Relaxed surfaces of NaRuAs (P4/nmm)

Miller indices refer to the conventional cell with roughly a = 4.2 Å, c = 6.7 Å. A slab's termination, or an adsorbate's site, needn't be the most stable one. Unless it was free, the lattice is the bulk crystal's, which may come from another functional.

A (100) slab (4 As, 4 Na and 4 Ru atoms), relaxed in RPBE:
12
Lattice="4.1878 0 0 0 6.8769 0 0 0 21.1018" pbc="T T F"
Na 1.047 4.598 6.957
As 1.047 1.198 7.383
Ru 3.141 0.028 7.522
Na 3.141 2.414 9.442
Ru 1.047 0.013 9.516
As 3.141 5.52 9.512
As 1.047 1.357 11.589
Ru 3.141 6.864 11.585
Na 1.047 4.463 11.659
Ru 1.047 6.848 13.58
As 3.141 5.679 13.719
Na 3.141 2.279 14.145

A (100) slab with C added as an adsorbate (8 As, 1 C, 8 Na and 8 Ru atoms), relaxed in RPBE with the first 12 atoms held:
25
Lattice="4.1878 6.8769 0 -4.1878 6.8769 0 0 0 21.1018" pbc="T T F"
Na 1.047 4.598 5.707
Na 1.047 11.474 5.707
As -3.141 8.075 6.133
As 1.047 8.075 6.133
Ru -1.047 6.905 6.272
Ru 3.141 6.905 6.272
Na -1.047 2.414 8.192
Na -1.047 9.291 8.192
As -1.047 5.52 8.262
As 3.141 5.52 8.262
Ru -3.141 6.89 8.266
Ru 1.047 6.89 8.266
Ru -1.047 6.933 10.265
As -3.195 8.229 10.349
As 1.101 8.229 10.349
Na 0.994 4.436 10.376
Ru 3.141 6.869 10.369
Na 1.1 11.313 10.376
C -1.047 6.159 12.025
Ru -2.95 6.675 12.281
Ru 0.856 6.675 12.281
As 3.141 5.533 12.401
Na -1.047 9.334 12.613
Na 3.141 8.513 13.287
As -1.047 6.638 13.989

A (100) slab with C added as an adsorbate (8 As, 1 C, 8 Na and 8 Ru atoms), relaxed in RPBE with the first 12 atoms held:
25
Lattice="4.1878 6.8769 0 -4.1878 6.8769 0 0 0 21.1018" pbc="T T F"
Na 1.047 4.598 5.707
Na 1.047 11.474 5.707
As -3.141 8.075 6.133
As 1.047 8.075 6.133
Ru -1.047 6.905 6.272
Ru 3.141 6.905 6.272
Na -1.047 2.414 8.192
Na -1.047 9.291 8.192
As -1.047 5.52 8.262
As 3.141 5.52 8.262
Ru -3.141 6.89 8.266
Ru 1.047 6.89 8.266
Ru -1.054 6.887 10.329
Ru 3.148 6.888 10.329
As -3.141 8.269 10.255
As 1.047 8.259 10.336
Na 1.047 4.429 10.431
Na 1.045 11.342 10.412
Ru 1.047 6.799 12.24
As -1.043 5.605 12.431
As 3.139 5.607 12.431
Ru -3.138 6.982 12.393
Na -1.166 2.326 12.974
Na -0.926 9.204 12.981
C -3.14 8.114 13.642

A (100) slab (8 As, 8 Na and 8 Ru atoms), relaxed in RPBE with the first 12 atoms held:
24
Lattice="4.1878 6.8769 0 -4.1878 6.8769 0 0 0 21.1018" pbc="T T F"
Na 1.047 4.598 5.707
Na 1.047 11.474 5.707
As -3.141 8.075 6.133
As 1.047 8.075 6.133
Ru -1.047 6.905 6.272
Ru 3.141 6.905 6.272
Na -1.047 2.414 8.192
Na -1.047 9.291 8.192
As -1.047 5.52 8.262
As 3.141 5.52 8.262
Ru -3.141 6.89 8.266
Ru 1.047 6.89 8.266
Ru -1.047 6.872 10.334
Ru 3.141 6.872 10.332
As -3.141 8.242 10.334
As 1.047 8.242 10.334
Na 1.047 4.483 10.404
Na 1.047 11.36 10.404
Ru -3.146 6.855 12.324
Ru 1.052 6.855 12.324
As -1.047 5.694 12.472
As 3.141 5.677 12.463
Na -1.047 2.298 12.867
Na -1.047 9.164 12.876

A (100) slab with O added as an adsorbate (8 As, 8 Na, 1 O and 8 Ru atoms), relaxed in RPBE with the first 12 atoms held:
25
Lattice="4.1878 6.8769 0 -4.1878 6.8769 0 0 0 21.1018" pbc="T T F"
Na 1.047 4.598 5.707
Na 1.047 11.474 5.707
As -3.141 8.075 6.133
As 1.047 8.075 6.133
Ru -1.047 6.905 6.272
Ru 3.141 6.905 6.272
Na -1.047 2.414 8.192
Na -1.047 9.291 8.192
As -1.047 5.52 8.262
As 3.141 5.52 8.262
Ru -3.141 6.89 8.266
Ru 1.047 6.89 8.266
As -3.141 8.292 10.226
As 1.047 8.236 10.337
Na 1.047 4.481 10.44
Ru -1.095 6.892 10.351
Ru 3.189 6.892 10.351
Na 1.047 11.319 10.436
Ru 1.047 6.853 12.282
Ru -3.141 7.09 12.379
As -1.077 5.694 12.473
As 3.171 5.694 12.473
Na -1.119 2.344 13.169
Na -0.975 9.222 13.168
O -3.141 8.438 13.574
